Relaxed structures: C2/m As2Te3(201) on F-43m GaSb(110)

3 cells of As2Te3(201) on 6 of GaSb(110), with [010] along [001]; the film is strained by +1.3% and +0.6% in the plane and −0.6% along its normal. The learned potential PET-MAD placed the film on the substrate, for up to three pairs of terminations. DFT then relaxed up to 6 Å on each side of the interface, with the rest of the substrate held and the rest of the film rigid, and the same atoms of each slab alone.

The strained slab of C2/m As2Te3(201) alone (48 As and 72 Te atoms), relaxed in r2SCAN+rVV10:
120
Lattice="0 12.2194 0 -12.9606 -6.1097 0 0 0 34.56" pbc="T T F"
Te -9.38 -4.109 6.637
Te -9.38 -0.035 6.637
Te -9.38 4.038 6.637
Te -12.841 -2.082 7.236
Te -12.842 1.99 7.237
Te -12.842 6.064 7.237
As -7.18 -0.034 8.006
Te -3.422 1.99 8
As -7.18 4.039 8.006
Te -3.421 6.063 8
As -7.18 8.113 8.005
Te -3.421 10.136 8
As -10.403 -2.073 8.454
As -10.403 2 8.454
As -10.403 6.073 8.454
As -0.581 2.001 9.076
As -0.58 6.074 9.076
As -0.581 10.147 9.076
Te -7.676 -2.069 9.734
Te -7.677 2.004 9.734
Te -7.676 6.078 9.733
As -3.847 -0.043 9.765
As -3.849 4.03 9.765
As -3.848 8.103 9.765
Te -11.099 -4.107 10.33
Te -11.098 -0.035 10.33
Te -11.099 4.039 10.33
Te -1.521 -0.049 11.001
Te -1.522 4.024 11.001
Te -1.521 8.097 11.001
Te -4.781 -2.083 12.271
Te -4.781 1.99 12.271
Te -4.781 6.064 12.271
Te -8.161 -0.023 12.912
Te -8.161 4.05 12.912
Te -8.161 8.123 12.912
As -2.445 2.003 13.48
As -2.445 6.076 13.48
As -2.445 10.149 13.48
Te -11.73 -2.019 13.639
Te -11.73 2.054 13.639
Te -11.73 6.127 13.639
As -5.71 -0.02 14.173
As -5.71 4.053 14.173
As -5.71 8.126 14.173
As -8.879 -2.079 14.751
As -8.879 1.994 14.751
As -8.879 6.067 14.751
Te -2.855 -0.073 15.264
Te -2.855 4 15.264
Te -2.855 8.073 15.264
As -12.16 -4.088 15.412
As -12.16 -0.015 15.412
As -12.16 4.058 15.412
Te -6.438 -2.085 16.016
Te -6.438 1.989 16.016
Te -6.438 6.062 16.016
Te -9.836 -4.1 16.65
Te -9.836 -0.026 16.65
Te -9.836 4.047 16.65
Te -0.126 -0.046 17.918
Te -0.126 4.027 17.918
Te -0.126 8.1 17.918
Te -3.507 2.013 18.559
Te -3.507 6.087 18.559
Te -3.507 10.16 18.559
As -10.751 -2.07 19.127
As -10.751 2.003 19.127
As -10.751 6.076 19.127
Te -7.075 0.018 19.286
Te -7.075 4.091 19.286
Te -7.075 8.164 19.286
As -1.056 2.016 19.82
As -1.056 6.09 19.82
As -1.056 10.163 19.82
As -4.225 -0.043 20.398
As -4.225 4.03 20.398
As -4.225 8.103 20.398
Te -11.161 -4.146 20.911
Te -11.161 -0.073 20.911
Te -11.161 4 20.911
As -7.505 -2.052 21.059
As -7.505 2.021 21.059
As -7.505 6.094 21.059
Te -1.783 -0.048 21.663
Te -1.783 4.025 21.663
Te -1.783 8.098 21.663
Te -5.181 -2.063 22.296
Te -5.181 2.01 22.296
Te -5.181 6.083 22.296
Te -8.4 -0.017 23.61
Te -8.4 4.056 23.61
Te -8.4 8.129 23.61
Te -11.777 -2.071 24.175
Te -11.777 2.003 24.175
Te -11.777 6.076 24.175
As -6.1 -0.026 24.891
Te -2.433 2 24.86
As -6.1 4.047 24.891
Te -2.433 6.073 24.86
As -6.1 8.12 24.891
Te -2.433 10.146 24.86
As -9.396 -2.061 25.477
As -9.396 2.012 25.477
As -9.396 6.085 25.477
As -12.541 -4.107 26.049
As -12.541 -0.034 26.049
As -12.541 4.04 26.049
As -2.828 -0.039 26.584
As -2.828 4.034 26.584
As -2.828 8.107 26.584
Te -6.488 -2.061 26.651
Te -6.488 2.012 26.651
Te -6.488 6.085 26.651
Te -10.149 -4.093 27.336
Te -10.149 -0.02 27.336
Te -10.149 4.053 27.336
Te -0.564 -0.039 27.88
Te -0.564 4.034 27.88
Te -0.564 8.107 27.88
